Relaxed structures from a DFT study of these cases:
- bulk wurtzite AlN; stress-free
- bulk hcp Ru; stress-free
- a shorted capacitor of wurtzite AlN (0001) between Ru(0001) electrodes; 8 cation planes thick, hcp Ru strained to fit the film, abrupt single-domain model

They can include metastable forms, forms that only their symmetry keeps from distorting, and reference structures, such as a clean host or a free molecule. Many lattices were held, and may come from another functional. Learned potentials proposed many of the starting structures, and made any amorphous part.

A periodic stack of film and electrode (24 Al, 24 N and 24 Ru atoms), relaxed in r2SCAN+rVV10 with its third lattice vector free:
72
Lattice="0 5.3705 0 -4.651 2.6853 0 1.6909 -2.8601 33.1244" pbc="T T T"
N 0.058 -0.117 1.881
N -1.487 2.564 1.876
N -3.025 5.247 1.882
Al -1.485 0.776 2.474
Al -3.037 3.459 2.467
Al 0.069 3.459 2.459
N -1.481 0.774 4.366
N -3.032 3.457 4.361
N 0.069 3.458 4.357
Al 0.069 -0.123 4.951
Al -1.48 2.564 4.953
Al -3.032 5.248 4.95
N 0.071 -0.124 6.846
N -1.479 2.563 6.847
N -3.03 5.248 6.846
Al -1.479 0.772 7.436
Al -3.03 3.457 7.437
Al 0.072 3.457 7.438
N -1.477 0.77 9.331
N -3.028 3.456 9.331
N 0.073 3.456 9.332
Al 0.073 -0.125 9.921
Al -1.477 2.561 9.92
Al -3.027 5.246 9.921
N 0.075 -0.126 11.816
N -1.476 2.559 11.815
N -3.027 5.244 11.816
Al -1.476 0.768 12.405
Al -3.025 3.454 12.407
Al 0.074 3.454 12.407
N -1.476 0.766 14.3
N -3.024 3.454 14.302
N 0.073 3.453 14.302
Al 0.077 -0.126 14.891
Al -1.475 2.554 14.893
Al -3.028 5.245 14.892
N 0.08 -0.126 16.786
N -1.476 2.548 16.794
N -3.031 5.246 16.789
Al -1.475 0.745 17.42
Al -3.012 3.461 17.417
Al 0.059 3.461 17.421
Ru 0.874 0.404 19.925
Ru -1.449 1.741 19.914
Ru 0.85 3.081 19.924
Ru -1.458 4.443 19.89
Ru 0.086 -0.958 21.998
Ru -2.211 0.405 21.996
Ru 0.095 1.743 22.007
Ru -2.249 3.096 22.001
Ru 0.865 0.396 24.116
Ru -1.457 1.753 24.112
Ru 0.884 3.086 24.115
Ru -1.457 4.427 24.113
Ru 0.094 -0.939 26.29
Ru -2.222 0.405 26.288
Ru 0.097 1.742 26.287
Ru -2.223 3.092 26.287
Ru 0.861 0.396 28.419
Ru -1.458 1.768 28.424
Ru 0.899 3.087 28.414
Ru -1.458 4.431 28.43
Ru 0.111 1.795 30.442
Ru 0.102 -1.053 30.451
Ru -2.092 0.441 30.482
Ru -2.346 3.133 30.492
N -1.36 0.597 32.542
N 0.199 3.293 32.493
N -2.873 3.286 32.586
Al 0.207 -0.288 33.106
Al -1.34 2.39 33.106
Al -2.9 5.077 33.107
